Relaxed structures from a DFT study of the aqueous cleavage of the Si-O bond of SiF3-OSi(OH)3 (a cluster model of SiO2) by water; 3 further explicit waters

They can include metastable forms and fragments. Learned potentials proposed many of the starting structures.

The reactants' complex (3 F, 11 H, 8 O and 2 Si atoms, singlet), relaxed in B3LYP-D4 in a continuum of water:
24
pbc="F F F"
O -0.602 -0.142 1.998
Si 0.887 0.447 1.742
O 1.97 -0.597 1.145
O 1.53 0.938 3.156
O 0.766 1.726 0.704
Si 0.103 2.885 -0.13
F 0.846 3.186 -1.497
F -1.447 2.709 -0.41
F 0.206 4.252 0.684
O -2.033 -0.688 -0.197
O -0.83 -3.141 -0.602
O 1.342 -1.647 -1.229
O -0.282 0.494 -1.854
H -1.194 -0.336 1.221
H 1.801 -1.009 0.254
H 1.004 1.502 3.742
H -2.96 -0.415 -0.271
H -1.529 -0.188 -0.893
H -1.39 -2.353 -0.411
H -0.734 -3.595 0.249
H 2.005 -2.107 -1.766
H 0.621 -2.305 -1.04
H 0.389 -0.224 -1.799
H -0.468 0.608 -2.798

The products' complex (3 F, 11 H, 8 O and 2 Si atoms, singlet), relaxed in B3LYP-D4 in a continuum of water:
24
pbc="F F F"
O 1.7 -0.911 0.009
Si 1.913 0.519 -0.76
O 1.863 1.779 0.262
O 3.318 0.519 -1.581
O 0.705 0.587 -1.888
Si -1.498 0.668 2.008
F -2.728 1.805 2.287
F -0.28 -0.498 1.738
F -1.706 0.066 3.513
O 0.074 -2.963 -1.004
O -0.361 1.87 1.766
O -2.368 -0.018 0.741
O -1.399 -0.934 -1.455
H 1.04 -0.88 0.737
H 1.067 1.853 0.854
H 4.157 0.564 -1.097
H 0.342 -3.434 -1.81
H 0.853 -2.428 -0.736
H -0.709 2.772 1.833
H 0.604 1.379 -2.438
H -3.224 0.403 0.567
H -1.795 -0.612 -0.566
H -0.897 -1.823 -1.289
H -0.669 -0.282 -1.692

An intermediate (3 F, 11 H, 8 O and 2 Si atoms, singlet), relaxed in B3LYP-D4 in a continuum of water:
24
pbc="F F F"
O -1.917 -0.882 -0.923
Si -0.415 -1.24 -1.434
O -0.466 -2.447 -2.535
O 0.135 0.088 -2.24
O 0.545 -1.625 -0.195
Si 1.647 -1.109 0.92
F 2.484 -2.266 1.718
F 0.476 -1.171 2.177
F 2.903 -1.018 -0.221
O 1.808 0.538 1.249
O -0.63 2.535 -1.258
O -0.334 2.015 1.203
O -1.895 -0.008 1.683
H -2.026 -0.567 0.005
H -0.696 -3.342 -2.241
H 1.027 0.071 -2.621
H 0.536 1.49 1.268
H 2.497 0.973 0.723
H -0.324 1.711 -1.709
H -0.453 2.268 0.2
H -1.056 1.34 1.428
H -0.043 3.242 -1.569
H -2.629 -0.032 2.317
H -1.173 -0.563 2.054

An intermediate (3 F, 11 H, 8 O and 2 Si atoms, singlet), relaxed in B3LYP-D4 in a continuum of water:
24
pbc="F F F"
O -0.012 -2.115 0.814
Si -0.954 -1.685 -0.438
O -0.108 -1.25 -1.782
O -1.87 -2.968 -0.856
O -1.85 -0.384 -0.088
Si -2.194 1.088 0.512
F -3.843 0.871 0.528
F -2.167 1.284 2.125
F -2.33 2.318 -0.542
O 0.999 1.278 -1.61
O -0.39 1.594 0.597
O 1.27 0.025 1.881
O 3.147 0.657 0.068
H 0.494 -1.405 1.284
H 0.471 -1.905 -2.201
H -2.301 -3.49 -0.162
H 2.502 0.901 -0.634
H 0.939 1.856 -2.387
H 0.634 0.403 -1.878
H 0.105 1.61 -0.279
H 1.538 0.127 2.807
H 0.199 1.067 1.221
H 3.649 -0.087 -0.297
H 2.073 0.21 1.318

An intermediate (3 F, 11 H, 8 O and 2 Si atoms, singlet), relaxed in B3LYP-D4 in a continuum of water:
24
pbc="F F F"
O -1.32 0.285 -2.891
Si -0.955 0.465 -1.321
O -0.228 1.892 -0.974
O -2.344 0.22 -0.529
O 0.159 -0.65 -0.768
Si 2.049 -0.844 -1.157
F 3.619 -1.071 -1.633
F 1.69 0.004 -2.499
F 1.728 -2.433 -1.182
O -0.684 -2.185 1.039
O 2.44 -0.117 0.244
O 0.595 1.375 1.68
O -1.774 0.048 2.136
H -0.624 0.413 -3.554
H -0.621 2.72 -1.292
H -2.304 0.204 0.461
H -0.173 -1.32 -0.03
H 0.044 -2.573 1.549
H -1.12 -1.535 1.643
H 1.75 0.321 0.795
H 1.024 1.99 2.295
H 0.351 1.908 0.896
H -2.335 0.273 2.893
H -0.965 0.61 2.197

An intermediate (3 F, 11 H, 8 O and 2 Si atoms, singlet), relaxed in B3LYP-D4 in a continuum of water:
24
pbc="F F F"
O -2.837 1.292 -0.557
Si -1.223 1.572 -0.457
O -0.775 2.135 1.026
O -0.844 2.774 -1.502
O -0.386 0.223 -0.672
Si -0.582 -1.452 -0.877
F -2.227 -1.448 -0.492
F -0.872 -1.384 -2.521
F -0.527 -3.131 -0.885
O 0.994 0.402 2.137
O 1.263 -1.513 -1.209
O -0.202 -1.631 0.988
O 2.812 0.039 0.12
H -3.073 0.35 -0.475
H -1.101 2.989 1.347
H -1.17 2.714 -2.412
H 0.383 1.147 1.921
H 1.133 0.416 3.097
H 1.886 -0.873 -0.701
H 1.663 -2.398 -1.2
H 2.267 0.281 0.907
H 0.277 -0.89 1.477
H 0.156 -2.484 1.283
H 2.987 0.873 -0.343
